Relaxed structures from a DFT study of a free-standing (101) film of 6 cation layers cut from tetragonal (P42/nmc) ZrO2; indexed on a 3.6 × 3.6 × 5.2 Å cell, bare, doped with 1 Si for Zr per 45 Å² cell

They can include metastable forms, forms that only their symmetry keeps from distorting, and reference structures, such as a clean host or a free molecule. Many lattices were held, and may come from another functional. Learned potentials proposed many of the starting structures, and made any amorphous part.

A film (48 O, 1 Si and 23 Zr atoms), relaxed in r2SCAN+rVV10:
72
Lattice="7.1895 0 0 3.5947 6.3247 0 0 0 30.9" pbc="T T F"
O 3.54 0.207 7.001
O 7.169 0.209 7.01
O 5.364 3.699 7.208
O 8.964 3.71 7.204
Zr 3.565 4.65 7.824
Zr 7.165 4.654 7.824
Zr 1.779 1.377 7.94
Zr 5.377 1.408 7.946
O 3.572 2.275 8.513
O 7.169 2.285 8.505
O 5.365 5.833 8.767
O 8.95 5.847 8.752
O 3.556 4.432 9.908
O 7.17 4.433 9.915
O 1.77 1.647 10.168
O 5.376 1.651 10.164
Zr 3.572 2.543 10.763
Zr 7.171 2.548 10.764
Zr 5.373 5.673 10.825
Zr 8.962 5.667 10.809
O 3.573 0.23 11.385
O 7.163 0.212 11.408
O 5.361 3.778 11.661
O 8.965 3.776 11.668
O 3.581 2.346 12.859
O 7.163 2.349 12.85
O 5.378 5.925 13.154
O 8.948 5.914 13.155
Zr 3.574 0.476 13.75
Zr 7.158 0.465 13.723
Zr 5.353 3.611 13.744
Zr 8.957 3.636 13.75
O 3.566 4.49 14.308
O 7.148 4.454 14.37
O 1.782 1.744 14.614
O 5.381 1.74 14.63
O 3.625 0.285 15.813
O 7.175 0.275 15.805
O 5.308 3.868 16.109
O 8.986 3.926 16.109
Zr 1.72 1.571 16.656
Zr 5.347 1.595 16.711
Zr 7.127 4.699 16.696
Zr 3.563 4.762 16.73
O 7.157 2.484 17.093
O 3.504 2.405 17.343
O 5.412 6.011 17.533
O 9.031 6.052 17.651
O 7.131 4.496 18.805
O 3.741 4.579 18.842
O 1.595 1.75 19.036
O 5.415 2.127 19.056
Zr 3.467 2.573 19.567
Zr 5.33 5.93 19.59
Zr 8.891 5.745 19.682
O 3.585 0.459 19.84
Zr 7.146 2.724 19.891
O 7.007 0.441 20.329
O 9.071 3.834 20.433
O 5.645 4.206 20.98
O 3.557 2.355 21.672
O 1.811 0.192 21.906
O 7.501 2.492 21.948
O 8.759 5.889 21.906
Si 5.46 4.937 22.436
Zr 6.866 0.584 22.491
Zr 2.095 3.525 22.528
O 3.885 4.841 22.977
Zr 3.686 0.811 23.105
O 6.679 5.072 23.479
O 5.505 1.251 23.777
O 2.373 2.143 23.899

A film (48 O, 1 Si and 23 Zr atoms), relaxed in r2SCAN+rVV10:
72
Lattice="7.1895 0 0 3.5947 6.3247 0 0 0 30.5" pbc="T T F"
O 3.628 0.254 6.982
O 7.223 0.253 6.984
O 5.395 3.75 7.187
O 8.99 3.75 7.187
Zr 3.606 4.698 7.804
Zr 7.201 4.698 7.802
Zr 1.776 1.437 7.923
Zr 5.37 1.437 7.923
O 3.587 2.325 8.491
O 7.182 2.327 8.488
O 5.409 5.885 8.74
O 9.002 5.886 8.74
O 3.606 4.48 9.893
O 7.201 4.479 9.891
O 1.789 1.694 10.144
O 5.388 1.694 10.144
Zr 3.587 2.59 10.742
Zr 7.182 2.594 10.735
Zr 5.39 5.712 10.8
Zr 8.984 5.712 10.8
O 3.592 0.271 11.369
O 7.187 0.268 11.383
O 5.398 3.818 11.643
O 8.993 3.818 11.643
O 3.597 2.392 12.837
O 7.192 2.4 12.833
O 5.395 5.963 13.126
O 8.98 5.963 13.127
Zr 3.592 0.517 13.711
Zr 7.187 0.519 13.699
Zr 5.397 3.65 13.732
Zr 8.979 3.65 13.732
O 3.593 4.526 14.298
O 7.188 4.516 14.333
O 1.792 1.772 14.602
O 5.398 1.771 14.602
O 3.594 0.342 15.785
O 7.189 0.332 15.791
O 5.372 3.911 16.06
O 9.003 3.911 16.061
Zr 3.593 4.782 16.603
Zr 1.802 1.586 16.69
Zr 5.383 1.586 16.69
Zr 7.188 4.769 16.677
O 7.188 2.499 17.175
O 3.593 2.461 17.323
O 5.429 6.021 17.55
O 8.947 6.021 17.549
O 3.593 4.66 18.693
O 7.189 4.567 18.798
O 1.734 1.842 18.987
O 5.452 1.843 18.987
Zr 3.593 2.745 19.587
Zr 7.188 2.693 19.574
Zr 5.306 5.783 19.637
Zr 9.067 5.781 19.637
O 3.593 0.483 19.954
O 7.186 0.318 20.399
O 5.194 3.945 20.539
O 9.181 3.943 20.54
O 7.186 2.627 21.562
Si 3.593 0.595 21.666
O 3.597 2.22 21.748
O 5.76 6.179 21.861
O 8.61 6.171 21.862
Zr 7.189 0.788 22.693
Zr 5.482 3.689 22.682
Zr 8.884 3.697 22.682
O 3.592 4.776 23.062
O 7.182 4.398 23.426
O 1.428 1.904 23.517
O 5.757 1.897 23.518

A film (48 O, 1 Si and 23 Zr atoms), relaxed in r2SCAN+rVV10:
72
Lattice="7.1895 0 0 3.5947 6.3247 0 0 0 30.6" pbc="T T F"
O 7.251 0.244 6.998
O 3.631 0.253 7.009
O 5.395 3.738 7.214
O 8.987 3.752 7.204
Zr 3.602 4.694 7.826
Zr 7.203 4.693 7.824
Zr 1.762 1.42 7.938
Zr 5.351 1.448 7.95
O 3.576 2.327 8.512
O 7.181 2.316 8.51
O 5.412 5.878 8.766
O 9.012 5.887 8.758
O 3.607 4.477 9.915
O 7.207 4.474 9.911
O 1.788 1.684 10.172
O 5.38 1.698 10.163
Zr 3.578 2.59 10.763
Zr 7.182 2.588 10.761
Zr 5.388 5.716 10.824
Zr 8.984 5.706 10.817
O 3.597 0.264 11.398
O 7.18 0.265 11.401
O 5.4 3.814 11.661
O 8.994 3.819 11.666
O 3.585 2.393 12.858
O 7.204 2.393 12.855
O 5.392 5.965 13.143
O 8.984 5.946 13.164
Zr 3.596 0.514 13.735
Zr 7.185 0.514 13.733
Zr 5.392 3.653 13.734
Zr 8.989 3.658 13.767
O 3.614 4.518 14.345
O 7.172 4.51 14.352
O 1.795 1.762 14.629
O 5.394 1.784 14.608
O 3.632 0.331 15.808
O 7.141 0.333 15.81
O 5.388 3.867 16.12
O 8.995 3.941 16.071
Zr 1.8 1.587 16.697
Zr 5.405 1.626 16.694
Zr 3.614 4.771 16.692
Zr 7.175 4.765 16.683
O 3.565 2.465 17.298
O 7.234 2.491 17.272
O 5.374 6.056 17.531
O 8.98 5.999 17.563
O 3.729 4.589 18.808
O 7.012 4.612 18.792
O 5.428 1.905 18.967
O 1.793 1.748 19.124
Zr 8.987 5.878 19.569
Zr 3.617 2.677 19.653
Zr 7.213 2.713 19.696
Zr 5.407 5.82 19.709
O 3.785 0.459 20.326
O 7.05 0.314 20.381
O 8.851 4.104 20.481
O 5.399 3.839 20.809
O 7.537 2.375 21.644
O 3.154 2.538 21.594
O 5.477 6.318 21.691
Zr 8.851 3.713 22.549
Si 5.381 3.772 22.542
Zr 7.331 0.528 22.553
Zr 3.561 0.819 22.57
O 8.975 5.909 22.63
O 5.26 2.175 22.992
O 6.828 4.419 23.043
O 4.034 4.64 23.01
O 1.84 1.657 23.602

A film (48 O, 1 Si and 23 Zr atoms), relaxed in r2SCAN+rVV10:
72
Lattice="7.1895 0 0 3.5947 6.3247 0 0 0 30.6" pbc="T T F"
O 7.137 0.248 6.981
O 3.594 0.257 6.995
O 8.993 3.731 7.198
O 5.403 3.765 7.181
Zr 3.603 4.696 7.809
Zr 7.187 4.694 7.808
Zr 5.427 1.402 7.916
Zr 1.837 1.468 7.936
O 3.624 2.333 8.493
O 7.197 2.32 8.496
O 5.381 5.891 8.73
O 8.984 5.873 8.753
O 3.592 4.481 9.899
O 7.192 4.48 9.893
O 1.816 1.704 10.136
O 5.405 1.668 10.161
Zr 3.622 2.591 10.744
Zr 7.195 2.587 10.744
Zr 5.401 5.706 10.783
Zr 8.996 5.72 10.819
O 3.584 0.263 11.392
O 7.219 0.27 11.386
O 5.4 3.823 11.627
O 8.989 3.802 11.644
O 3.666 2.392 12.837
O 7.135 2.391 12.841
O 5.398 5.906 13.149
O 8.997 5.992 13.106
Zr 3.581 0.503 13.716
Zr 7.218 0.503 13.718
Zr 8.993 3.647 13.71
Zr 5.398 3.663 13.732
O 3.559 4.523 14.317
O 7.237 4.529 14.311
O 1.809 1.779 14.518
O 5.397 1.728 14.635
O 0.214 0.307 15.815
O 3.398 0.311 15.823
O 5.4 4.011 16.002
O 8.988 3.788 16.097
Zr 1.802 1.579 16.671
Zr 5.39 1.612 16.657
Zr 3.574 4.734 16.672
Zr 7.218 4.734 16.664
O 3.697 2.501 17.229
O 7.095 2.477 17.24
O 8.994 6.05 17.352
O 5.387 5.939 17.9
O 1.815 2.066 18.724
O 3.271 4.53 18.7
O 7.5 4.522 18.686
O 5.38 1.7 19.134
Zr 8.972 5.748 19.483
Zr 3.539 2.677 19.577
Zr 7.24 2.654 19.558
Si 5.398 5.975 19.575
O 0.427 0.423 20.121
O 3.226 0.369 20.099
O 5.366 4.413 20.233
O 8.96 3.73 20.579
O 9.035 6.194 21.476
O 6.753 2.554 21.584
O 3.878 2.552 21.667
Zr 5.396 4.109 22.318
O 5.446 6.113 22.298
Zr 3.824 0.59 22.469
Zr 7.141 0.733 22.555
Zr 9.025 3.757 22.594
O 3.533 4.762 23.131
O 7.324 4.754 23.084
O 1.527 1.991 23.354
O 5.408 1.132 23.619

A film (48 O, 1 Si and 23 Zr atoms), relaxed in r2SCAN+rVV10:
72
Lattice="7.1895 0 0 3.5947 6.3247 0 0 0 30.6" pbc="T T F"
O 3.529 0.288 6.992
O 7.183 0.305 7.019
O 5.397 3.769 7.22
O 9.002 3.813 7.195
Zr 3.59 4.737 7.825
Zr 7.199 4.742 7.829
Zr 1.84 1.438 7.933
Zr 5.446 1.519 7.958
O 3.603 2.357 8.521
O 7.229 2.385 8.51
O 8.965 5.935 8.747
O 5.391 5.914 8.771
O 3.596 4.524 9.907
O 7.18 4.526 9.926
O 5.421 1.749 10.15
O 1.811 1.702 10.184
Zr 3.603 2.63 10.761
Zr 7.223 2.633 10.764
Zr 9 5.743 10.799
Zr 5.409 5.761 10.841
O 3.634 0.32 11.402
O 7.177 0.301 11.417
O 9.002 3.862 11.639
O 5.384 3.837 11.662
O 3.533 2.434 12.87
O 7.268 2.436 12.854
O 5.411 6.034 13.107
O 8.991 5.931 13.171
Zr 3.626 0.54 13.732
Zr 7.179 0.537 13.728
Zr 5.396 3.673 13.727
Zr 8.999 3.697 13.756
O 3.658 4.582 14.323
O 7.143 4.562 14.337
O 5.414 1.803 14.526
O 1.792 1.747 14.652
O 3.81 0.353 15.837
O 6.989 0.348 15.852
O 9.005 4.051 15.982
O 5.388 3.789 16.115
Zr 1.791 1.596 16.671
Zr 5.41 1.609 16.699
Zr 3.629 4.768 16.689
Zr 7.173 4.762 16.653
O 7.314 2.534 17.246
O 3.484 2.511 17.258
O 5.392 6.051 17.361
O 8.982 5.911 17.913
O 3.942 4.559 18.715
O 6.848 4.568 18.663
O 5.427 2.057 18.762
O 1.782 1.635 19.147
Zr 3.645 2.697 19.481
Zr 7.194 2.754 19.568
Zr 5.435 5.774 19.575
Si 8.886 5.8 19.583
O 3.933 0.316 20.101
O 8.885 4.221 20.141
O 6.667 0.202 20.241
O 5.5 3.822 20.593
O 3.345 2.591 21.485
O 7.533 2.356 21.574
O 5.363 6.196 21.688
Zr 6.893 0.406 22.332
O 8.715 5.786 22.323
Zr 3.472 0.822 22.469
Zr 8.872 3.648 22.571
Zr 5.349 3.752 22.597
O 5.373 1.778 23.09
O 3.642 4.752 23.133
O 7.04 4.29 23.399
O 2.204 1.916 23.608

A film (48 O, 1 Si and 23 Zr atoms), relaxed in r2SCAN+rVV10:
72
Lattice="7.1895 0 0 3.5947 6.3247 0 0 0 30.4" pbc="T T F"
O 3.623 0.296 7.018
O 7.194 0.299 7.042
O 5.378 3.796 7.225
O 8.989 3.787 7.23
Zr 3.595 4.734 7.845
Zr 7.186 4.743 7.848
Zr 1.769 1.486 7.97
Zr 5.371 1.465 7.965
O 7.175 2.387 8.513
O 3.583 2.355 8.552
O 5.411 5.928 8.777
O 8.975 5.917 8.786
O 3.599 4.526 9.926
O 7.184 4.52 9.949
O 1.766 1.73 10.181
O 5.4 1.725 10.183
Zr 3.585 2.624 10.782
Zr 7.175 2.636 10.772
Zr 5.385 5.746 10.841
Zr 8.977 5.747 10.847
O 3.586 0.337 11.373
O 7.182 0.286 11.465
O 5.362 3.845 11.678
O 9.007 3.846 11.677
O 3.587 2.429 12.906
O 7.184 2.45 12.854
O 5.421 5.98 13.157
O 8.943 5.98 13.158
Zr 7.183 0.545 13.736
Zr 3.587 0.553 13.748
Zr 5.388 3.676 13.77
Zr 8.976 3.675 13.769
O 3.587 4.609 14.268
O 7.182 4.51 14.453
O 1.723 1.78 14.626
O 5.45 1.78 14.625
O 3.586 0.412 15.775
O 7.181 0.336 15.908
O 5.282 3.903 16.092
O 9.082 3.903 16.091
Zr 3.587 4.799 16.65
Zr 1.778 1.608 16.718
Zr 5.395 1.608 16.718
Zr 7.182 4.752 16.7
O 7.181 2.606 16.901
O 3.586 2.378 17.521
O 5.613 6.036 17.621
O 8.748 6.037 17.621
O 3.585 4.776 18.662
O 1.37 1.904 19.029
O 5.801 1.902 19.029
O 7.18 4.292 18.966
Zr 3.584 2.739 19.625
Si 7.18 2.704 19.557
Zr 5.336 5.791 19.676
Zr 9.023 5.792 19.676
O 3.584 0.58 20.069
O 7.18 0.165 20.533
O 5.034 3.931 20.465
O 9.326 3.932 20.465
O 7.18 2.742 21.228
O 3.585 2.487 21.811
O 5.629 5.83 21.88
O 8.729 5.831 21.879
Zr 3.584 0.641 22.436
Zr 7.179 0.45 22.548
Zr 5.452 3.665 22.472
Zr 8.907 3.666 22.472
O 1.581 1.655 23.224
O 5.59 1.656 23.225
O 3.584 4.747 23.156
O 7.18 4.269 23.382

A film (48 O, 1 Si and 23 Zr atoms), relaxed in r2SCAN+rVV10:
72
Lattice="7.1895 0 0 3.5947 6.3247 0 0 0 30.4" pbc="T T F"
O 3.573 0.291 7.02
O 7.172 0.291 7.037
O 5.391 3.784 7.228
O 8.999 3.785 7.228
Zr 3.596 4.729 7.845
Zr 7.191 4.737 7.848
Zr 1.822 1.468 7.966
Zr 5.421 1.471 7.967
O 7.203 2.376 8.514
O 3.608 2.351 8.551
O 5.399 5.916 8.782
O 8.969 5.918 8.78
O 3.593 4.52 9.927
O 7.19 4.513 9.946
O 1.792 1.722 10.182
O 5.422 1.722 10.182
Zr 3.607 2.618 10.782
Zr 7.203 2.63 10.772
Zr 5.402 5.741 10.844
Zr 8.995 5.741 10.843
O 3.603 0.329 11.374
O 7.198 0.282 11.464
O 5.372 3.84 11.677
O 9.013 3.84 11.678
O 3.601 2.422 12.905
O 7.194 2.443 12.854
O 5.435 5.973 13.158
O 8.958 5.974 13.157
Zr 3.602 0.546 13.748
Zr 7.197 0.538 13.736
Zr 5.402 3.669 13.769
Zr 8.99 3.669 13.769
O 3.601 4.601 14.268
O 7.196 4.504 14.452
O 1.738 1.774 14.625
O 5.462 1.774 14.625
O 3.601 0.405 15.774
O 7.196 0.329 15.906
O 5.296 3.897 16.091
O 9.095 3.896 16.092
Zr 3.601 4.792 16.649
Zr 1.792 1.602 16.717
Zr 5.408 1.601 16.717
Zr 7.195 4.746 16.699
O 7.195 2.599 16.901
O 3.601 2.372 17.52
O 5.628 6.03 17.62
O 8.763 6.03 17.62
O 3.601 4.77 18.661
O 1.384 1.895 19.028
O 5.816 1.896 19.028
O 7.196 4.285 18.965
Zr 3.602 2.731 19.623
Si 7.195 2.697 19.555
Zr 5.351 5.785 19.675
Zr 9.039 5.783 19.675
O 3.6 0.572 20.068
O 7.195 0.159 20.533
O 5.049 3.924 20.463
O 9.342 3.923 20.463
O 7.195 2.735 21.226
O 3.601 2.48 21.81
O 5.645 5.823 21.878
O 8.745 5.823 21.877
Zr 3.6 0.634 22.434
Zr 7.195 0.44 22.548
Zr 5.469 3.658 22.469
Zr 8.922 3.658 22.469
O 1.597 1.647 23.222
O 5.605 1.648 23.223
O 3.6 4.739 23.154
O 7.196 4.263 23.38

A film (48 O, 1 Si and 23 Zr atoms), relaxed in r2SCAN+rVV10:
72
Lattice="7.1895 0 0 3.5947 6.3247 0 0 0 30.4" pbc="T T F"
O 6.942 0.3 6.981
O 3.608 0.382 7.225
O 5.454 3.884 7.227
O 8.932 3.744 7.294
Zr 7.171 4.727 7.901
Zr 3.629 4.8 7.938
Zr 5.463 1.381 8.003
Zr 1.943 1.637 8.062
O 3.675 2.578 8.512
O 7.216 2.327 8.71
O 5.223 5.998 8.79
O 9.078 5.86 8.882
O 7.102 4.605 9.923
O 1.98 1.728 10.226
O 5.294 1.664 10.243
O 3.637 4.549 10.152
Zr 3.667 2.673 10.828
Zr 7.207 2.59 10.852
Zr 5.406 5.771 10.878
Zr 9.034 5.786 10.949
O 7.227 0.489 11.124
O 3.613 0.156 11.737
O 5.604 3.814 11.777
O 8.763 3.848 11.764
O 3.582 2.53 12.83
O 7.211 2.109 13.214
O 5.009 6.065 13.236
O 9.413 6.073 13.227
Si 7.212 0.516 13.779
Zr 3.593 0.569 13.834
Zr 5.364 3.636 13.842
Zr 9.026 3.625 13.834
O 7.198 4.693 14.189
O 3.6 4.297 14.618
O 2.143 1.799 14.705
O 5.059 1.802 14.694
O 7.2 0.443 15.465
O 3.604 0.29 16.012
O 5.518 3.846 16.111
O 8.875 3.846 16.109
Zr 1.826 1.585 16.711
Zr 5.377 1.587 16.702
Zr 7.198 4.746 16.716
Zr 3.6 4.761 16.67
O 3.603 2.571 17.259
O 7.196 2.33 17.388
O 5.188 6.005 17.536
O 9.206 6.006 17.534
O 7.195 4.629 18.741
O 3.601 4.57 18.863
O 1.861 1.765 19.041
O 5.344 1.765 19.041
Zr 3.602 2.686 19.635
Zr 7.195 2.661 19.611
Zr 5.378 5.804 19.669
Zr 9.025 5.804 19.669
O 7.201 0.438 20.242
O 3.608 0.321 20.316
O 5.457 3.893 20.509
O 8.926 3.894 20.508
O 3.592 2.508 21.676
O 7.189 2.5 21.693
O 5.369 6.04 21.906
O 9.039 6.038 21.908
Zr 3.622 0.576 22.471
Zr 7.216 0.65 22.507
Zr 5.386 3.68 22.601
Zr 8.997 3.68 22.6
O 3.603 4.6 23.248
O 7.197 4.668 23.205
O 1.784 1.788 23.419
O 5.377 1.786 23.415

A film (48 O, 1 Si and 23 Zr atoms), relaxed in r2SCAN+rVV10:
72
Lattice="7.1895 0 0 3.5947 6.3247 0 0 0 30.5" pbc="T T F"
O 3.44 0.341 7.024
O 7.182 0.375 7.141
O 9.018 3.873 7.248
O 5.355 3.809 7.277
Zr 3.575 4.772 7.879
Zr 7.192 4.808 7.911
Zr 1.84 1.465 8.001
Zr 5.476 1.601 8.035
O 7.224 2.515 8.523
O 3.609 2.384 8.646
O 5.427 5.928 8.846
O 8.882 5.998 8.797
O 3.545 4.607 9.941
O 7.202 4.577 10.055
O 1.75 1.735 10.219
O 5.476 1.763 10.216
Zr 3.598 2.666 10.817
Zr 7.221 2.686 10.836
Zr 5.398 5.787 10.904
Zr 8.993 5.781 10.868
O 3.603 0.449 11.369
O 7.194 0.296 11.59
O 5.286 3.867 11.703
O 9.078 3.854 11.71
O 7.181 2.539 12.868
O 3.598 2.451 13.038
O 5.519 5.972 13.19
O 8.869 5.969 13.179
Zr 3.604 0.582 13.747
Zr 7.189 0.523 13.789
Zr 5.378 3.705 13.818
Zr 9.004 3.707 13.821
O 3.596 4.723 14.005
O 7.192 4.444 14.638
O 1.567 1.787 14.704
O 5.619 1.782 14.704
O 3.594 0.51 15.75
O 7.191 0.053 16.107
O 4.975 4 16.131
O 9.407 4.001 16.133
Si 3.597 4.786 16.686
Zr 7.19 4.804 16.724
Zr 1.84 1.533 16.76
Zr 5.35 1.534 16.762
O 7.189 2.659 17.117
O 3.596 2.246 17.573
O 5.761 6.012 17.583
O 8.62 6.013 17.583
O 3.596 4.798 18.375
O 1.594 1.615 18.988
O 5.598 1.614 18.989
O 7.191 4.589 18.996
Zr 3.596 2.616 19.601
Zr 7.191 2.675 19.573
Zr 5.403 5.784 19.618
Zr 8.979 5.784 19.618
O 3.596 0.582 20.201
O 5.156 3.785 20.337
O 9.226 3.784 20.338
O 7.191 0.139 20.498
O 7.191 2.616 21.57
O 5.669 5.7 21.832
O 8.715 5.7 21.832
O 3.597 2.525 21.851
Zr 3.596 0.633 22.457
Zr 5.468 3.667 22.499
Zr 8.913 3.667 22.499
Zr 7.19 0.434 22.56
O 3.597 4.743 23.179
O 1.676 1.507 23.251
O 5.517 1.507 23.252
O 7.191 4.254 23.476

A film (48 O, 1 Si and 23 Zr atoms), relaxed in r2SCAN+rVV10:
72
Lattice="7.1895 0 0 3.5947 6.3247 0 0 0 30.4" pbc="T T F"
O 7.042 0.363 6.976
O 3.581 0.392 7.081
O 8.949 3.832 7.224
O 5.419 3.89 7.196
Zr 7.167 4.793 7.827
Zr 5.433 1.49 7.948
Zr 3.592 4.826 7.856
Zr 1.876 1.613 7.979
O 3.625 2.528 8.469
O 7.201 2.407 8.59
O 5.291 6.014 8.746
O 9.014 5.952 8.789
O 7.142 4.625 9.89
O 3.601 4.596 9.996
O 1.875 1.783 10.162
O 5.345 1.758 10.165
Zr 3.622 2.705 10.782
Zr 7.191 2.686 10.764
Zr 5.395 5.8 10.816
Zr 8.989 5.805 10.848
O 7.194 0.466 11.314
O 3.596 0.318 11.534
O 5.477 3.875 11.656
O 8.882 3.886 11.651
O 3.584 2.557 12.814
O 7.188 2.471 12.982
O 5.272 5.989 13.126
O 9.11 5.994 13.134
Zr 3.592 0.544 13.734
Zr 7.196 0.602 13.692
Zr 5.406 3.726 13.768
Zr 8.97 3.724 13.765
O 7.188 4.742 13.95
O 3.593 4.464 14.583
O 2.019 1.801 14.65
O 5.158 1.806 14.651
O 7.184 0.528 15.695
O 3.593 0.072 16.053
O 5.808 4.021 16.077
O 8.565 4.019 16.077
Si 7.187 4.805 16.632
Zr 1.751 1.55 16.708
Zr 5.431 1.548 16.706
Zr 3.592 4.819 16.67
O 3.59 2.676 17.062
O 7.186 2.263 17.52
O 5.02 6.029 17.528
O 9.353 6.027 17.529
O 7.185 4.817 18.32
O 1.999 1.627 18.935
O 5.183 1.627 18.932
O 3.594 4.604 18.944
Zr 7.187 2.628 19.548
Zr 3.592 2.689 19.519
Zr 5.382 5.796 19.563
Zr 8.993 5.797 19.564
O 7.185 0.597 20.148
O 5.627 3.795 20.283
O 8.746 3.798 20.28
O 3.593 0.152 20.446
O 3.59 2.631 21.516
O 7.191 2.54 21.8
O 5.114 5.712 21.775
O 9.261 5.71 21.778
Zr 7.188 0.647 22.403
Zr 5.314 3.681 22.445
Zr 9.06 3.681 22.444
Zr 3.591 0.446 22.507
O 7.186 4.758 23.126
O 1.918 1.516 23.199
O 5.268 1.519 23.194
O 3.594 4.265 23.424
